Relaxed structures from a DFT study of H2O2 adsorbed on Si(100)-(2×1), with one F on each dimer atom

They can include metastable forms and reference structures, such as a clean host or a free molecule. Learned potentials proposed many of the starting structures, and made any amorphous part.

A slab (F8H18O2Si56), relaxed in r2SCAN+rVV10 with the first 32 atoms held:
84
Lattice="10.8715 0 0 0 10.8715 0 0 0 27" pbc="T T F"
H 0.805 0.805 5.004
H 6.24 0.804 5
H 1.912 1.912 5.004
H 7.35 1.914 5
H 3.523 3.523 5.004
H 8.957 3.522 5
H 4.63 4.63 5.004
H 10.068 4.632 5
H 0.804 6.24 5
H 6.241 6.241 5.004
H 7.348 7.348 5.004
H 1.914 7.35 5
H 3.522 8.957 5
H 8.959 8.959 5.004
H 4.632 10.068 5
H 10.066 10.066 5.004
Si 0 0 5.927
Si 5.436 0 5.927
Si 2.718 2.718 5.927
Si 8.154 2.718 5.927
Si 0 5.436 5.927
Si 5.436 5.436 5.927
Si 2.718 8.154 5.927
Si 8.154 8.154 5.927
Si 4.077 1.359 7.286
Si 9.513 1.359 7.286
Si 1.359 4.077 7.286
Si 6.795 4.077 7.286
Si 4.077 6.795 7.286
Si 9.513 6.795 7.286
Si 1.359 9.513 7.286
Si 6.795 9.513 7.286
Si 8.137 0.02 8.643
Si 5.454 2.702 8.641
Si 10.853 2.735 8.639
Si 8.169 5.418 8.644
Si 2.696 5.465 8.644
Si 0.021 8.138 8.644
Si 5.416 8.17 8.644
Si 2.741 10.842 8.645
Si 1.355 1.347 9.922
Si 4.082 4.091 9.925
Si 6.787 6.792 9.939
Si 9.518 9.516 9.935
Si 6.793 1.358 10.061
Si 9.515 4.078 10.061
Si 1.368 6.816 10.077
Si 4.071 9.492 10.078
Si 2.719 2.718 11.222
Si 5.42 5.449 11.282
Si 8.154 8.155 11.255
Si 0.011 10.863 11.273
Si 8.154 2.718 11.447
Si 0.001 5.45 11.44
Si 5.438 10.857 11.444
Si 2.721 8.153 11.514
Si 9.555 1.3 12.718
Si 4.025 1.414 12.679
Si 1.413 4.024 12.678
Si 6.753 4.135 12.718
Si 9.465 6.858 12.721
Si 6.845 9.448 12.727
Si 4.113 6.715 12.801
Si 1.325 9.599 12.782
Si 2.212 0.593 13.926
Si 0.476 2.256 13.894
Si 4.96 3.183 13.896
Si 3.221 4.844 13.934
Si 7.665 5.938 13.929
Si 5.945 7.643 13.948
Si 10.373 8.663 13.933
Si 8.649 10.366 13.932
O 2.804 8.855 15.307
F 0.091 2.668 15.396
F 5.345 2.767 15.396
F 8.066 5.549 15.433
O 2.701 7.424 15.437
F 10.735 8.227 15.447
F 8.256 10.755 15.438
F 2.645 0.451 15.469
F 2.779 4.954 15.475
F 5.629 8.062 15.471
H 1.844 7.338 15.884
H 3.473 9.064 15.976

A slab (F8H18O2Si56), relaxed in r2SCAN+rVV10 with the first 32 atoms held:
84
Lattice="10.8715 0 0 0 10.8715 0 0 0 27" pbc="T T F"
H 0.805 0.805 5.004
H 6.24 0.804 5
H 1.912 1.912 5.004
H 7.35 1.914 5
H 3.523 3.523 5.004
H 8.957 3.522 5
H 4.63 4.63 5.004
H 10.068 4.632 5
H 0.804 6.24 5
H 6.241 6.241 5.004
H 7.348 7.348 5.004
H 1.914 7.35 5
H 3.522 8.957 5
H 8.959 8.959 5.004
H 4.632 10.068 5
H 10.066 10.066 5.004
Si 0 0 5.927
Si 5.436 0 5.927
Si 2.718 2.718 5.927
Si 8.154 2.718 5.927
Si 0 5.436 5.927
Si 5.436 5.436 5.927
Si 2.718 8.154 5.927
Si 8.154 8.154 5.927
Si 4.077 1.359 7.286
Si 9.513 1.359 7.286
Si 1.359 4.077 7.286
Si 6.795 4.077 7.286
Si 4.077 6.795 7.286
Si 9.513 6.795 7.286
Si 1.359 9.513 7.286
Si 6.795 9.513 7.286
Si 8.132 0.027 8.645
Si 5.455 2.702 8.644
Si 10.853 2.734 8.644
Si 8.176 5.409 8.644
Si 2.7 5.453 8.642
Si 0.017 8.135 8.639
Si 5.42 8.173 8.639
Si 2.737 10.855 8.642
Si 1.361 1.36 9.937
Si 4.077 4.077 9.938
Si 6.793 6.788 9.925
Si 9.515 9.52 9.926
Si 6.803 1.38 10.075
Si 9.504 4.056 10.075
Si 1.351 6.788 10.059
Si 4.086 9.521 10.059
Si 8.154 8.154 11.24
Si 10.863 0.01 11.264
Si 2.719 2.718 11.272
Si 5.446 5.428 11.264
Si 10.866 5.413 11.448
Si 2.718 8.155 11.426
Si 5.44 0.023 11.451
Si 8.153 2.718 11.509
Si 4.039 1.427 12.745
Si 1.395 4.008 12.741
Si 4.112 6.743 12.695
Si 9.458 6.836 12.697
Si 6.849 9.47 12.698
Si 1.324 9.566 12.696
Si 9.556 1.276 12.776
Si 6.751 4.159 12.777
Si 2.234 0.485 13.92
Si 0.512 2.18 13.945
Si 4.919 3.26 13.945
Si 3.198 4.953 13.916
Si 7.618 6.029 13.918
Si 5.894 7.696 13.883
Si 10.415 8.609 13.881
Si 8.691 10.275 13.915
O 7.968 2.01 15.341
F 2.608 0.084 15.427
O 8.279 3.416 15.38
F 2.823 5.354 15.423
F 5.507 8.084 15.391
F 10.8 8.223 15.39
F 0.174 2.498 15.484
F 5.252 2.958 15.49
F 7.937 5.866 15.49
F 8.374 10.441 15.488
H 8.589 1.648 15.99
H 7.608 3.75 15.994

A slab (F8H18O2Si56), relaxed in r2SCAN+rVV10 with the first 32 atoms held:
84
Lattice="10.8715 0 0 0 10.8715 0 0 0 27" pbc="T T F"
H 0.805 0.805 5.004
H 6.24 0.804 5
H 1.912 1.912 5.004
H 7.35 1.914 5
H 3.523 3.523 5.004
H 8.957 3.522 5
H 4.63 4.63 5.004
H 10.068 4.632 5
H 0.804 6.24 5
H 6.241 6.241 5.004
H 7.348 7.348 5.004
H 1.914 7.35 5
H 3.522 8.957 5
H 8.959 8.959 5.004
H 4.632 10.068 5
H 10.066 10.066 5.004
Si 0 0 5.927
Si 5.436 0 5.927
Si 2.718 2.718 5.927
Si 8.154 2.718 5.927
Si 0 5.436 5.927
Si 5.436 5.436 5.927
Si 2.718 8.154 5.927
Si 8.154 8.154 5.927
Si 4.077 1.359 7.286
Si 9.513 1.359 7.286
Si 1.359 4.077 7.286
Si 6.795 4.077 7.286
Si 4.077 6.795 7.286
Si 9.513 6.795 7.286
Si 1.359 9.513 7.286
Si 6.795 9.513 7.286
Si 8.132 0.023 8.643
Si 5.454 2.702 8.646
Si 10.857 2.724 8.641
Si 8.168 5.428 8.643
Si 2.699 5.455 8.645
Si 0.025 8.13 8.643
Si 5.432 8.167 8.64
Si 2.721 10.859 8.64
Si 4.076 4.08 9.94
Si 9.515 9.513 9.923
Si 1.339 1.343 9.963
Si 9.514 4.075 10.037
Si 6.814 6.812 9.962
Si 4.073 9.51 10.025
Si 6.795 1.361 10.07
Si 1.36 6.792 10.075
Si 2.708 2.716 11.264
Si 5.441 5.446 11.269
Si 8.194 8.179 11.293
Si 10.845 10.834 11.3
Si 8.163 2.738 11.442
Si 10.858 5.415 11.441
Si 2.743 8.166 11.435
Si 5.403 10.865 11.422
Si 9.578 1.335 12.731
Si 4.026 1.419 12.721
Si 1.411 4.027 12.73
Si 6.739 4.129 12.73
Si 4.123 6.742 12.735
Si 9.468 6.826 12.734
Si 6.806 9.453 12.695
Si 1.341 9.562 12.726
Si 2.236 0.504 13.935
Si 0.521 2.223 13.949
Si 4.921 3.232 13.919
Si 3.225 4.926 13.927
Si 7.65 5.929 13.934
Si 5.934 7.645 13.929
Si 7.999 0.134 13.991
Si 0.133 8.037 14.06
F 6.885 1.211 14.425
F 1.226 6.927 14.446
F 2.63 0.111 15.439
F 8.029 5.556 15.447
F 5.604 8.085 15.441
O 8.594 10.449 15.428
F 0.12 2.597 15.456
F 5.205 2.941 15.469
F 2.947 5.204 15.477
O 10.49 8.581 15.484
H 9.829 9.297 15.537
H 7.957 10.308 16.138
